Relaxed point defects in Ba3Ge4S (I4/mcm)

Each is one defect in a periodic cell, named by the atoms that it adds and removes. Nearby atoms may have rearranged, and its site needn't be the most stable one. Unless it was free, the lattice is the bulk crystal's, which may come from another functional.

Ge in place of one Ba atom (Ba23Ge33S8, charge -1, atomic moments summing to 0.4 μB), loosely relaxed in r2SCAN:
64
Lattice="-8.7635 -8.7635 0 8.7635 -8.7635 0 0 0 12.6647" pbc="T T T"
Ba 2.852 -10.293 0
Ba -1.609 -2.869 0
Ge -3.524 -7.918 0.06
Ge -3.391 -9.686 2.225
Ge -5.305 -7.778 2.235
Ge -0.919 -14.056 2.321
Ge 0.95 -12.191 2.332
Ge 5.34 -9.658 2.321
Ge 3.468 -7.796 2.338
Ge -0.947 -5.316 2.328
Ge 0.929 -3.453 2.317
Ba -0.043 -8.697 3.089
Ba -4.305 -4.42 3.092
Ba -4.38 -13.124 3.153
Ba 0.01 -0.012 3.152
Ge -5.361 -9.75 3.86
Ge 0.946 -14.061 4.015
Ge -0.918 -12.202 4.021
Ge 3.469 -9.679 4.004
Ge -3.473 -7.871 3.952
Ge 5.335 -7.81 4.024
Ge 0.957 -5.302 4.006
Ge -0.897 -3.44 4.033
Ba -1.57 -14.718 6.337
S -4.362 -13.125 6.335
Ba 1.608 -11.537 6.314
Ba 5.978 -10.364 6.311
Ba -2.797 -10.345 6.338
S -0.02 -8.761 6.316
S -8.744 -8.744 6.331
Ba -5.963 -7.176 6.331
Ba 2.78 -7.166 6.323
Ba -1.567 -5.951 6.32
S -4.377 -4.399 6.317
Ba 1.59 -2.791 6.339
Ge 0.947 -14.063 8.639
Ge -0.909 -12.204 8.639
Ge 5.314 -7.824 8.594
Ge 0.922 -5.297 8.609
Ge -0.931 -3.447 8.63
Ge 3.451 -9.685 8.658
Ge -3.476 -7.845 8.698
Ge -5.36 -9.715 8.827
Ba -0.002 -17.508 9.506
Ba -4.366 -13.15 9.505
Ba -0.03 -8.698 9.55
Ba -4.323 -4.418 9.55
Ge 0.972 -12.184 10.313
Ge 5.354 -9.663 10.308
Ge 3.488 -7.802 10.326
Ge -0.949 -5.331 10.325
Ge 0.933 -3.457 10.31
Ge -0.896 -14.044 10.356
Ge -3.368 -9.654 10.429
Ge -5.259 -7.747 10.455
Ba 1.653 -14.704 12.663
S 4.313 -12.995 12.658
Ba -1.557 -11.488 12.662
Ba -6.041 -10.423 12.652
S 0.15 -8.826 12.652
S 8.756 -8.766 12.657
Ba 5.982 -7.159 12.652
Ba 1.512 -5.987 12.655
S 4.382 -4.386 12.656

Ge in place of one Ba atom (Ba23Ge33S8, charge -3, atomic moments summing to 0.5 μB), relaxed in r2SCAN:
64
Lattice="-8.7635 -8.7635 0 8.7635 -8.7635 0 0 0 12.6647" pbc="T T T"
S -4.388 -13.09 0.003
Ba 1.584 -5.942 0.02
S -4.357 -4.357 0.011
Ba -1.555 -2.694 0.01
Ba 1.559 -14.743 0.108
Ba 2.86 -10.292 0.089
Ba 6.017 -7.155 0.102
Ba -6.088 -10.279 0.19
Ge 0.92 -12.119 2.306
Ge 5.585 -9.689 2.343
Ge -3.376 -9.63 2.291
Ge -0.921 -5.466 2.322
Ge 0.814 -3.473 2.305
Ge -0.952 -14.022 2.371
Ge -5.262 -7.761 2.367
Ge 3.254 -7.677 2.409
Ba -4.427 -13.089 3.15
Ba 0.013 -8.733 3.152
Ba -4.32 -4.36 3.181
Ge -0.604 -1.445 3.242
Ge 5.329 -7.727 3.848
Ge 0.966 -14.03 3.948
Ge 3.541 -9.67 3.918
Ge -0.893 -12.125 4.027
Ge -5.266 -9.666 3.96
Ge -3.363 -7.823 4.017
Ge 0.987 -5.467 3.967
Ge -1.078 -3.742 4.198
Ba 6.1 -10.3 6.139
Ba 1.507 -2.676 6.132
Ba -1.542 -14.746 6.211
Ba -6.014 -7.168 6.237
S -4.393 -13.105 6.305
S 4.372 -13.134 6.347
Ba 1.627 -11.536 6.3
Ba -2.779 -10.342 6.338
S 0.041 -8.779 6.345
Ba 2.833 -7.166 6.259
Ba -1.57 -6.015 6.408
S 0.04 -17.407 6.462
Ge 0.935 -14.038 8.63
Ge -5.332 -9.667 8.63
Ge 3.489 -9.672 8.623
Ge 5.328 -7.815 8.603
Ge 0.965 -5.245 8.604
Ge -0.909 -3.4 8.637
Ge -0.921 -12.183 8.664
Ge -3.461 -7.826 8.67
Ba 0.006 -17.496 9.5
Ba -4.388 -13.129 9.489
Ba 4.383 -13.105 9.494
Ba 0.049 -8.757 9.498
Ge -3.479 -9.72 10.342
Ge 5.334 -9.644 10.337
Ge 3.477 -7.802 10.332
Ge -0.904 -5.28 10.318
Ge 0.954 -3.424 10.34
Ge -0.895 -14.045 10.365
Ge 0.968 -12.188 10.351
Ge -5.322 -7.853 10.375
S 0.001 -17.425 12.542
S 0.017 -8.758 12.632
Ba -2.778 -7.162 12.617
Ba -1.58 -11.532 12.658

Ge in place of one S atom (Ba24Ge33S7, charge +2), loosely relaxed in r2SCAN:
64
Lattice="-8.7635 -8.7635 0 8.7635 -8.7635 0 0 0 12.6647" pbc="T T T"
Ba -1.587 -11.551 0.001
Ba -1.634 -2.878 0.022
Ba -5.896 -10.414 0.053
Ge -0.949 -14.147 2.341
Ge 0.92 -12.217 2.326
Ge -3.429 -9.686 2.345
Ge 5.35 -9.657 2.253
Ge 3.457 -7.824 2.319
Ge -5.382 -7.801 2.369
Ge -0.958 -5.35 2.37
Ge 0.948 -3.411 2.39
Ba 4.369 -13.129 3.171
Ba -8.742 -8.768 3.236
Ba 0.017 -8.777 3.162
Ba 4.383 -4.396 3.171
Ge 0.941 -14.092 3.985
Ge -0.964 -12.204 3.971
Ge -5.317 -9.677 4.009
Ge 3.503 -9.733 3.976
Ge -3.397 -7.806 3.976
Ge 5.331 -7.822 3.987
Ge 0.946 -5.363 3.992
Ge -0.946 -3.464 4.017
Ba -1.605 -14.726 6.338
Ba 1.596 -11.545 6.303
Ba 5.962 -10.367 6.331
Ba -2.787 -10.347 6.313
S 0.001 -8.764 6.327
Ba -5.96 -7.157 6.327
Ba 2.79 -7.184 6.343
S -4.381 -4.382 6.328
S 4.383 -4.383 6.327
Ba 1.608 -2.801 6.316
S 0.001 0 6.325
Ba -1.596 -5.983 6.352
Ge 0.947 -14.06 8.635
Ge 5.314 -7.854 8.644
Ge -0.941 -12.162 8.664
Ge -5.331 -9.71 8.67
Ge 3.405 -9.718 8.673
Ge -3.491 -7.792 8.686
Ge 0.965 -5.322 8.689
Ge -0.942 -3.432 8.669
Ba 8.737 -8.753 9.418
Ba -4.375 -13.139 9.483
Ba -0.006 -8.754 9.493
Ba -4.372 -4.388 9.486
Ge -0.94 -14.118 10.266
Ge 0.959 -12.179 10.288
Ge -3.455 -9.703 10.334
Ge 5.371 -9.718 10.302
Ge 3.433 -7.844 10.316
Ge -0.919 -5.305 10.331
Ge 0.957 -3.363 10.298
Ge -5.361 -7.864 10.385
Ba 1.637 -14.644 12.637
Ba 5.904 -7.116 12.601
Ba 1.589 -5.976 12.65
Ba 2.797 -10.346 12.661
Ge -8.755 -8.767 12.661
S -0.001 -8.762 12.659
Ba -2.797 -7.181 12.654
S -4.379 -4.383 12.66
S 4.382 -4.383 12.659

Ge in place of one S atom (Ba24Ge33S7, charge +4), loosely relaxed in r2SCAN:
64
Lattice="-8.7635 -8.7635 0 8.7635 -8.7635 0 0 0 12.6647" pbc="T T T"
Ba -1.552 -11.572 0.04
Ba 2.8 -10.34 0.023
Ba -1.61 -2.82 0.016
Ba 1.63 -14.56 0.059
Ge -3.419 -9.7 2.309
Ge -5.339 -7.845 2.26
Ge -0.952 -14.108 2.373
Ge 0.927 -12.178 2.41
Ge 5.383 -9.699 2.382
Ge 3.423 -7.799 2.371
Ge -0.998 -5.371 2.407
Ge 1.036 -3.256 2.504
Ba 0.02 -17.463 3.2
Ba 4.324 -13.162 3.179
Ba -4.313 -13.13 3.177
Ba -0.014 -8.818 3.172
Ge -5.338 -9.714 3.922
Ge -3.399 -7.802 3.933
Ge 0.983 -5.372 3.881
Ge -0.986 -3.398 3.929
Ge 0.926 -14.069 4.043
Ge -0.981 -12.224 4.039
Ge 3.427 -9.724 3.97
Ge 5.336 -7.797 4.002
Ba 5.944 -10.376 6.297
Ba -2.808 -10.336 6.283
S -8.757 -8.763 6.281
S -0.031 -8.748 6.339
Ba -5.97 -7.19 6.255
Ba 2.771 -7.176 6.317
S -4.392 -4.404 6.334
S 4.375 -4.381 6.328
Ba 1.625 -2.778 6.307
Ba -1.608 -14.714 6.402
Ba 1.571 -11.56 6.386
Ba -1.632 -5.998 6.358
Ge 5.278 -7.868 8.629
Ge -0.939 -3.448 8.643
Ge 3.396 -9.744 8.693
Ge 0.971 -5.296 8.653
Ge -5.36 -9.729 8.789
Ge 1.2 -14.379 8.863
Ge -1.209 -11.921 8.851
Ge -3.497 -7.784 9.032
Ba 8.562 -8.856 9.351
Ba 0.086 -8.658 9.496
Ba 4.315 -4.528 9.477
Ba -4.297 -4.314 9.491
Ge -0.966 -14.119 10.145
Ge -3.18 -10.032 10.125
Ge -5.852 -7.594 10.075
Ge 0.96 -12.207 10.164
Ge 5.345 -9.721 10.315
Ge -0.903 -5.29 10.326
Ge 0.989 -3.35 10.259
Ge 3.458 -7.867 10.35
Ba -5.774 -10.423 12.568
Ge -8.545 -8.723 12.558
Ba -2.78 -7.18 12.643
S 0.007 -8.759 12.661
Ba 5.963 -7.143 12.661
Ba 1.614 -5.98 12.653
S -4.345 -4.369 12.66
S 4.411 -4.436 12.658

Ge in place of one S atom (Ba24Ge33S7, charge -2), loosely relaxed in r2SCAN:
64
Lattice="-8.7635 -8.7635 0 8.7635 -8.7635 0 0 0 12.6647" pbc="T T T"
Ba 2.795 -10.364 0.002
Ge -0.958 -14.078 2.322
Ge 0.896 -12.206 2.314
Ge -3.449 -9.658 2.311
Ge 5.297 -9.703 2.314
Ge -5.323 -7.804 2.326
Ge 3.422 -7.847 2.341
Ge -0.917 -5.329 2.33
Ge 0.936 -3.455 2.306
Ba -4.379 -13.132 3.161
Ba -0.009 -8.771 3.172
Ba -4.379 -4.381 3.161
Ba -0.001 -0.009 3.157
Ge 0.918 -14.066 4.005
Ge -0.941 -12.197 4.034
Ge -5.297 -9.666 4.02
Ge 3.426 -9.703 4.038
Ge 5.303 -7.851 4.014
Ge -3.42 -7.815 4.019
Ge 0.958 -5.347 4.01
Ge -0.899 -3.475 4.028
Ba -1.595 -14.732 6.335
Ba 1.569 -11.554 6.32
Ba 5.971 -10.362 6.323
Ba -2.79 -10.335 6.316
S 0.001 -8.764 6.327
Ba -5.967 -7.165 6.332
Ba 2.79 -7.191 6.336
Ba -1.568 -5.973 6.333
S -4.381 -4.381 6.328
S 4.383 -4.382 6.328
Ba 1.597 -2.794 6.321
S 0 0.001 6.327
Ge 0.901 -14.052 8.625
Ge -0.955 -12.178 8.647
Ge -5.3 -9.676 8.638
Ge 3.419 -9.711 8.637
Ge 5.296 -7.86 8.632
Ge -3.421 -7.823 8.61
Ge 0.94 -5.333 8.624
Ge -0.914 -3.46 8.648
Ba 0.004 -17.519 9.498
Ba 0.007 -8.753 9.484
Ba -4.382 -4.386 9.496
Ba 4.38 -4.39 9.497
Ge -0.932 -14.072 10.349
Ge 0.921 -12.2 10.325
Ge -3.42 -9.675 10.312
Ge 5.327 -9.721 10.328
Ge 3.453 -7.868 10.346
Ge -5.295 -7.82 10.335
Ge -0.896 -5.315 10.344
Ge 0.961 -3.446 10.331
Ba 1.59 -14.737 12.657
Ba -1.602 -11.558 12.661
Ba -5.967 -10.344 12.662
Ge -8.76 -8.762 12.661
S 0.002 -8.762 12.66
Ba -2.793 -7.162 12.652
Ba 5.972 -7.182 12.657
Ba 1.601 -5.964 12.657
S -4.38 -4.38 12.66
S 4.383 -4.382 12.661
Ba -1.584 -2.788 12.663

Ge in place of one S atom (Ba24Ge33S7, charge -1, atomic moments summing to 0.5 μB), loosely relaxed in r2SCAN:
64
Lattice="-8.7635 -8.7635 0 8.7635 -8.7635 0 0 0 12.6647" pbc="T T T"
Ba 1.605 -14.673 0.01
Ba -5.908 -10.37 0.004
Ba 2.796 -10.355 0.004
Ge -0.952 -14.073 2.317
Ge 0.904 -12.197 2.323
Ge -3.441 -9.666 2.318
Ge 5.312 -9.684 2.292
Ge -5.314 -7.81 2.323
Ge 3.427 -7.839 2.339
Ge -0.928 -5.33 2.335
Ge 0.926 -3.457 2.295
Ba -4.382 -13.139 3.168
Ba -0.003 -8.767 3.173
Ba -4.373 -4.379 3.169
Ba 0.009 -0.008 3.152
Ge 0.923 -14.072 4
Ge -0.939 -12.208 4.03
Ge -5.297 -9.669 4.019
Ge 3.458 -9.707 4.02
Ge -3.422 -7.82 4.019
Ge 5.318 -7.841 4.002
Ge 0.954 -5.332 4.004
Ge -0.903 -3.464 4.021
Ba -1.595 -14.727 6.336
Ba 1.573 -11.557 6.322
Ba 5.965 -10.362 6.324
Ba -2.793 -10.338 6.325
S 0.002 -8.764 6.328
Ba -5.962 -7.166 6.331
Ba 2.794 -7.188 6.328
Ba -1.573 -5.971 6.331
S -4.381 -4.381 6.328
S 4.384 -4.382 6.328
Ba 1.599 -2.797 6.319
S 0.001 0.001 6.327
Ge 0.906 -14.062 8.631
Ge 3.42 -9.705 8.638
Ge 5.297 -7.858 8.634
Ge -3.455 -7.819 8.634
Ge 0.941 -5.319 8.623
Ge -0.952 -12.194 8.65
Ge -5.316 -9.685 8.654
Ge -0.921 -3.455 8.653
Ba -0.005 -17.518 9.504
Ba 0.002 -8.759 9.484
Ba -4.387 -4.386 9.488
Ba 4.385 -4.385 9.489
Ge 0.929 -12.198 10.32
Ge -3.426 -9.685 10.318
Ge 5.315 -9.714 10.332
Ge 3.444 -7.858 10.338
Ge -0.902 -5.329 10.331
Ge 0.953 -3.451 10.335
Ge -0.924 -14.07 10.356
Ge -5.309 -7.838 10.36
Ba -1.6 -2.851 12.644
Ba -1.592 -11.558 12.659
Ge -8.758 -8.761 12.662
S 0.002 -8.763 12.66
Ba -2.795 -7.171 12.651
Ba 5.914 -7.156 12.651
Ba 1.593 -5.966 12.659
S -4.38 -4.381 12.66
S 4.383 -4.382 12.66

S in place of one Ba atom (Ba23Ge32S9, charge +2), relaxed in r2SCAN:
64
Lattice="-8.7635 -8.7635 0 8.7635 -8.7635 0 0 0 12.6647" pbc="T T T"
S 4.341 -12.984 0.001
Ba 2.836 -10.302 0.015
Ba 6.006 -7.149 0.009
S -4.032 -8.188 0.206
Ge -3.3 -9.644 2.198
Ge -0.888 -14.05 2.308
Ge 0.962 -12.201 2.324
Ge 5.342 -9.643 2.331
Ge 3.446 -7.751 2.379
Ge -5.38 -7.657 2.353
Ge -1.064 -5.461 2.534
Ge 1.067 -3.354 2.542
Ba -0.019 -17.415 3.147
Ba -4.245 -13.14 3.143
Ba 4.337 -13.115 3.104
Ba 0.014 -8.818 3.096
Ge -5.341 -9.777 3.738
Ge -1.029 -3.349 3.836
Ge -3.426 -7.835 3.92
Ge 1.05 -5.422 3.86
Ge 0.937 -14.037 4.034
Ge -0.917 -12.188 4.007
Ge 3.482 -9.662 4.021
Ge 5.341 -7.8 4.039
Ba -1.572 -14.723 6.339
S -4.358 -13.1 6.326
Ba 1.628 -11.521 6.335
Ba 5.984 -10.351 6.321
S -0.015 -8.758 6.327
S -8.712 -8.749 6.322
Ba 2.803 -7.168 6.325
Ba -5.974 -7.138 6.322
S -4.364 -4.403 6.326
Ba 1.667 -2.726 6.327
Ba -2.753 -10.362 6.353
Ba -1.624 -6.019 6.359
Ge 5.318 -7.83 8.601
Ge 0.979 -5.33 8.636
Ge -0.939 -3.409 8.609
Ge 0.965 -14.07 8.655
Ge -0.905 -12.201 8.663
Ge 3.464 -9.68 8.663
Ge -3.392 -7.765 8.823
Ge -5.405 -9.789 8.94
Ba -4.308 -13.213 9.497
Ba 8.691 -8.716 9.5
Ba 4.404 -13.083 9.557
Ba 0.054 -8.76 9.552
Ge -5.423 -7.651 10.206
Ge -1.006 -5.366 10.2
Ge 0.983 -3.394 10.193
Ge 0.986 -12.2 10.331
Ge -3.32 -9.69 10.339
Ge 5.361 -9.669 10.317
Ge 3.508 -7.814 10.342
Ge -0.872 -14.051 10.372
Ba -1.529 -11.502 12.636
Ba -6.066 -10.465 12.646
Ba 1.555 -6.048 12.597
S 4.381 -4.388 12.649
Ba -1.655 -2.824 12.636
Ba 1.728 -14.737 12.659
S 0.132 -8.817 12.652
S 0.011 -0.023 12.659

S in place of one Ba atom (Ba23Ge32S9, charge -2), loosely relaxed in r2SCAN:
64
Lattice="-8.7635 -8.7635 0 8.7635 -8.7635 0 0 0 12.6647" pbc="T T T"
S 4.408 -13.1 0.02
Ba 1.569 -14.748 0.107
Ba -6.01 -10.286 0.125
Ba 6.056 -7.178 0.115
Ba -1.501 -2.646 0.265
Ge -0.809 -5.422 2.209
Ge 0.904 -12.105 2.296
Ge -3.344 -9.603 2.284
Ge 3.35 -7.781 2.322
Ge 1.181 -3.679 2.311
Ge -0.941 -14.004 2.363
Ge 5.224 -9.646 2.358
Ge -5.266 -7.771 2.354
Ba -4.307 -13.121 3.149
Ba 4.311 -13.125 3.173
Ba 0.007 -8.681 3.159
S -0.016 -1.868 3.18
Ge 0.949 -14.004 3.959
Ge -0.897 -12.105 4.024
Ge -5.219 -9.649 3.962
Ge 3.353 -9.603 4.037
Ge -3.346 -7.777 3.995
Ge 5.268 -7.764 3.964
Ge -1.18 -3.714 4.025
Ge 0.834 -5.421 4.105
Ba 1.507 -2.648 6.065
Ba -1.561 -14.752 6.212
Ba 6.031 -10.288 6.168
Ba -6.048 -7.179 6.214
S -4.4 -13.098 6.303
Ba 1.586 -11.518 6.348
Ba -2.798 -10.323 6.326
S -0.022 -17.446 6.437
S 4.34 -13.127 6.356
S -0.011 -8.741 6.371
Ba 2.79 -7.133 6.365
Ba -1.623 -5.958 6.463
Ge 0.91 -14.052 8.621
Ge -5.354 -9.659 8.627
Ge -3.492 -7.815 8.638
Ge 5.348 -7.839 8.621
Ge -0.895 -3.366 8.614
Ge -0.953 -12.198 8.667
Ge 3.496 -9.696 8.66
Ge 0.96 -5.218 8.657
Ba 0 -17.491 9.497
Ba -4.376 -13.105 9.469
Ba 4.388 -13.099 9.517
Ba 0.005 -8.747 9.493
Ge 0.958 -12.196 10.324
Ge -3.481 -9.687 10.324
Ge 3.503 -7.808 10.334
Ge -0.957 -5.214 10.328
Ge -0.901 -14.052 10.37
Ge 5.358 -9.656 10.366
Ge -5.332 -7.822 10.35
Ge 0.902 -3.367 10.368
Ba 1.632 -5.955 12.525
S 0.039 -17.45 12.563
S -4.333 -13.123 12.632
Ba -1.574 -11.518 12.639
S 0.017 -8.739 12.614
Ba -2.777 -7.129 12.625
Ba 2.805 -10.321 12.657

S in place of one Ba atom (Ba23Ge32S9, charge -4), relaxed in r2SCAN:
64
Lattice="-8.7635 -8.7635 0 8.7635 -8.7635 0 0 0 12.6647" pbc="T T T"
Ba 1.598 -14.606 0.015
S 0.098 -8.751 0.041
Ba 1.555 -5.946 0.015
Ba -1.586 -2.792 0.041
Ba 2.803 -10.233 0.053
S 4.334 -12.811 0.157
Ge -0.926 -14.023 2.332
Ge -3.532 -9.632 2.299
Ge 5.382 -9.61 2.344
Ge -0.92 -5.281 2.299
Ge 0.967 -3.419 2.346
Ge 0.916 -12.153 2.372
Ge -5.367 -7.843 2.437
Ge 3.501 -7.758 2.396
Ba -0.134 -8.704 3.132
Ba -4.354 -13.08 3.158
Ba -8.708 -8.747 3.165
Ba -4.315 -4.49 3.159
Ge 0.942 -14.057 4.033
Ge 3.499 -9.694 4.017
Ge 0.946 -5.322 4.007
Ge -0.896 -3.459 4.05
Ge -0.923 -12.227 4.082
Ge -5.295 -9.728 4.141
Ge -3.469 -7.883 4.096
Ge 5.369 -7.8 4.09
Ba -2.789 -10.451 6.295
S 0.028 -8.76 6.347
Ba -5.947 -7.197 6.331
Ba 2.804 -7.218 6.328
S 4.405 -4.503 6.303
Ba 1.635 -2.821 6.329
Ba 1.591 -11.575 6.442
Ba 5.968 -10.392 6.351
Ba -1.606 -6.022 6.404
S -4.346 -4.404 6.4
S 0.01 -0.012 6.352
Ba -1.495 -14.679 6.533
Ge -3.533 -8.11 8.447
Ge 5.313 -7.878 8.63
Ge -5.217 -10.101 8.672
Ge 3.437 -9.765 8.723
Ge 0.941 -5.275 8.657
Ge -0.917 -3.438 8.66
Ge 1.226 -14.093 8.779
Ge -1.107 -11.907 8.767
Ba 8.679 -8.817 9.489
Ba 4.374 -4.468 9.481
Ba -0.082 -8.632 9.588
Ge -5.769 -7.753 9.656
Ba -4.279 -4.673 9.772
Ge -3.083 -10.18 9.928
Ge -0.872 -13.987 10.246
Ge 0.94 -12.063 10.244
Ge 5.337 -9.722 10.35
Ge 0.941 -3.413 10.347
Ge 3.489 -7.842 10.357
Ge -0.94 -5.309 10.365
S -4.795 -7.352 11.638
Ba -5.789 -10.142 12.431
S 0.03 -17.48 12.649
Ba -1.566 -11.443 12.607
Ba 6.023 -7.112 12.628
S -4.368 -13.125 12.66

S in place of one Ba atom (Ba23Ge32S9, charge +1, atomic moments summing to 0.5 μB), relaxed in r2SCAN:
64
Lattice="-8.7635 -8.7635 0 8.7635 -8.7635 0 0 0 12.6647" pbc="T T T"
Ba 1.744 -14.748 0.006
S 4.34 -12.982 0.001
Ba -6.075 -10.473 -0.001
Ba 2.841 -10.299 0.012
Ba 6.009 -7.151 0.008
Ba -1.63 -2.842 0.004
S -4.07 -8.175 0.183
Ge -3.308 -9.628 2.19
Ge -0.89 -14.06 2.314
Ge 0.968 -12.2 2.327
Ge 5.339 -9.641 2.326
Ge 3.467 -7.772 2.355
Ge -5.399 -7.654 2.389
Ge -0.989 -5.383 2.396
Ge 0.981 -3.44 2.405
Ba -0.023 -17.488 3.147
Ba -4.314 -13.148 3.144
Ba 0.007 -8.751 3.092
Ba -4.35 -4.357 3.105
Ge -5.329 -9.769 3.758
Ge -3.43 -7.844 3.931
Ge 0.941 -14.039 4.031
Ge -0.922 -12.183 3.998
Ge 3.478 -9.662 4.015
Ge 5.341 -7.798 4.033
Ge 0.985 -5.362 3.967
Ge -0.946 -3.427 3.974
Ba -1.575 -14.725 6.331
S -4.354 -13.106 6.328
Ba 1.631 -11.519 6.326
Ba 5.983 -10.352 6.305
S -0.012 -8.76 6.33
S -8.715 -8.745 6.323
Ba 2.798 -7.165 6.321
Ba -5.97 -7.137 6.315
Ba -1.599 -5.993 6.333
S -4.365 -4.397 6.328
Ba 1.641 -2.752 6.3
Ba -2.753 -10.361 6.35
Ge 5.321 -7.833 8.595
Ge 0.97 -5.305 8.623
Ge -0.925 -3.416 8.613
Ge 0.969 -14.076 8.65
Ge -0.901 -12.206 8.661
Ge 3.464 -9.681 8.66
Ge -3.41 -7.778 8.793
Ge -5.404 -9.787 8.931
Ba 8.692 -8.74 9.503
Ba 4.437 -4.44 9.5
Ba 4.433 -13.091 9.556
Ba 0.04 -8.734 9.554
Ge -5.441 -7.644 10.185
Ge -0.972 -5.34 10.249
Ge 0.969 -3.408 10.236
Ge 0.996 -12.201 10.325
Ge 5.358 -9.666 10.317
Ge 3.507 -7.807 10.335
Ge -0.863 -14.056 10.372
Ge -3.341 -9.661 10.371
S -4.368 -13.15 12.649
Ba -1.52 -11.51 12.646
Ba 1.54 -6.029 12.628
S -8.749 -8.776 12.66
S 0.128 -8.826 12.651

S in place of one Ba atom (Ba23Ge32S9, charge -1, atomic moments summing to 0.5 μB), loosely relaxed in r2SCAN:
64
Lattice="-8.7635 -8.7635 0 8.7635 -8.7635 0 0 0 12.6647" pbc="T T T"
S 4.408 -13.097 0.021
Ba 1.574 -14.754 0.068
Ba -6.016 -10.287 0.108
Ba 6.046 -7.177 0.072
Ba -1.498 -2.652 0.235
Ge -0.825 -5.417 2.216
Ge 0.927 -12.102 2.333
Ge -3.362 -9.627 2.312
Ge 3.352 -7.748 2.347
Ge 1.163 -3.683 2.292
Ge -0.959 -14.039 2.384
Ge 5.243 -9.641 2.357
Ge -5.283 -7.756 2.364
Ba -4.328 -13.109 3.142
Ba 4.333 -13.115 3.182
Ba 0.002 -8.693 3.162
S -0.007 -1.864 3.169
Ge 0.964 -14.041 3.938
Ge -0.921 -12.102 3.989
Ge -5.236 -9.642 3.964
Ge 3.369 -9.626 4.01
Ge 5.289 -7.754 3.956
Ge -3.346 -7.746 3.973
Ge -1.157 -3.703 4.033
Ge 0.844 -5.417 4.097
Ba 1.509 -2.651 6.088
Ba 6.031 -10.29 6.2
Ba -6.034 -7.179 6.25
Ba -1.565 -14.752 6.255
S -4.398 -13.098 6.301
Ba -2.807 -10.309 6.328
S -0.022 -17.446 6.412
S 4.344 -13.12 6.357
Ba 1.589 -11.521 6.351
S -0.004 -8.745 6.359
Ba 2.799 -7.14 6.378
Ba -1.622 -5.958 6.478
Ge 0.924 -14.041 8.637
Ge -5.348 -9.673 8.636
Ge -3.482 -7.819 8.641
Ge 5.335 -7.828 8.639
Ge -0.899 -3.377 8.622
Ge -0.956 -12.173 8.671
Ge 3.473 -9.701 8.672
Ge 0.96 -5.225 8.653
Ba 0.002 -17.51 9.495
Ba -4.397 -13.11 9.471
Ba 4.407 -13.107 9.514
Ba 0.005 -8.722 9.492
Ge 0.962 -12.172 10.315
Ge -3.462 -9.698 10.315
Ge -5.324 -7.822 10.342
Ge 3.49 -7.815 10.342
Ge -0.95 -5.225 10.333
Ge -0.916 -14.041 10.35
Ge 5.356 -9.668 10.353
Ge 0.909 -3.375 10.363
Ba 1.628 -5.952 12.508
S 0.032 -17.448 12.579
S -4.338 -13.121 12.632
Ba -1.581 -11.521 12.637
S 0.016 -8.744 12.627
Ba -2.789 -7.139 12.612
Ba 2.815 -10.309 12.655

S in place of one Ba atom (Ba23Ge32S9, charge -3, atomic moments summing to 0.5 μB), relaxed in r2SCAN:
64
Lattice="-8.7635 -8.7635 0 8.7635 -8.7635 0 0 0 12.6647" pbc="T T T"
S -4.37 -13.115 0
S 0.102 -8.769 0.02
Ba 6.014 -7.12 0.007
Ba 1.56 -5.96 0.026
Ba -1.585 -2.788 0.043
Ba 1.611 -14.622 0.081
Ba 2.808 -10.246 0.056
S 4.341 -12.823 0.155
Ge -0.936 -14.027 2.35
Ge -3.519 -9.632 2.312
Ge -0.92 -5.283 2.3
Ge 0.965 -3.419 2.339
Ge 0.913 -12.15 2.368
Ge 5.377 -9.619 2.351
Ge -5.361 -7.844 2.445
Ge 3.486 -7.768 2.404
Ba -0.125 -8.706 3.114
Ba -4.36 -13.08 3.161
Ba -8.712 -8.756 3.171
Ba -4.315 -4.477 3.159
Ge 0.957 -14.056 4.023
Ge 3.498 -9.702 4.025
Ge 0.952 -5.313 4.003
Ge -0.896 -3.452 4.041
Ge -0.911 -12.223 4.085
Ge -5.295 -9.727 4.143
Ge -3.467 -7.878 4.099
Ge 5.36 -7.803 4.085
Ba -2.76 -10.456 6.262
S 0.032 -8.762 6.33
Ba -5.955 -7.19 6.317
Ba 2.802 -7.21 6.318
S 4.393 -4.476 6.317
Ba 1.621 -2.818 6.331
Ba -1.54 -14.704 6.444
Ba 1.597 -11.565 6.423
Ba 5.963 -10.39 6.357
Ba -1.591 -6.009 6.362
S -4.352 -4.405 6.416
S 0.004 -0.012 6.352
Ge -3.485 -8.108 8.411
Ge -5.2 -10.033 8.64
Ge 5.298 -7.871 8.624
Ge 0.93 -5.288 8.646
Ge 1.058 -14.096 8.695
Ge 3.429 -9.74 8.729
Ge -0.923 -3.451 8.66
Ge -1.091 -11.986 8.77
Ba 8.677 -8.798 9.493
Ba 4.373 -4.471 9.492
Ba -0.05 -8.641 9.569
Ge -5.692 -7.73 9.632
Ba -4.279 -4.661 9.772
Ge -3.086 -10.084 9.98
Ge -0.898 -14.016 10.298
Ge 0.947 -12.145 10.28
Ge 0.953 -3.429 10.335
Ge 5.339 -9.703 10.354
Ge 3.495 -7.826 10.369
Ge -0.913 -5.297 10.392
S -4.795 -7.356 11.648
Ba -5.791 -10.144 12.468
Ba -1.57 -11.446 12.63
S -8.723 -8.722 12.653
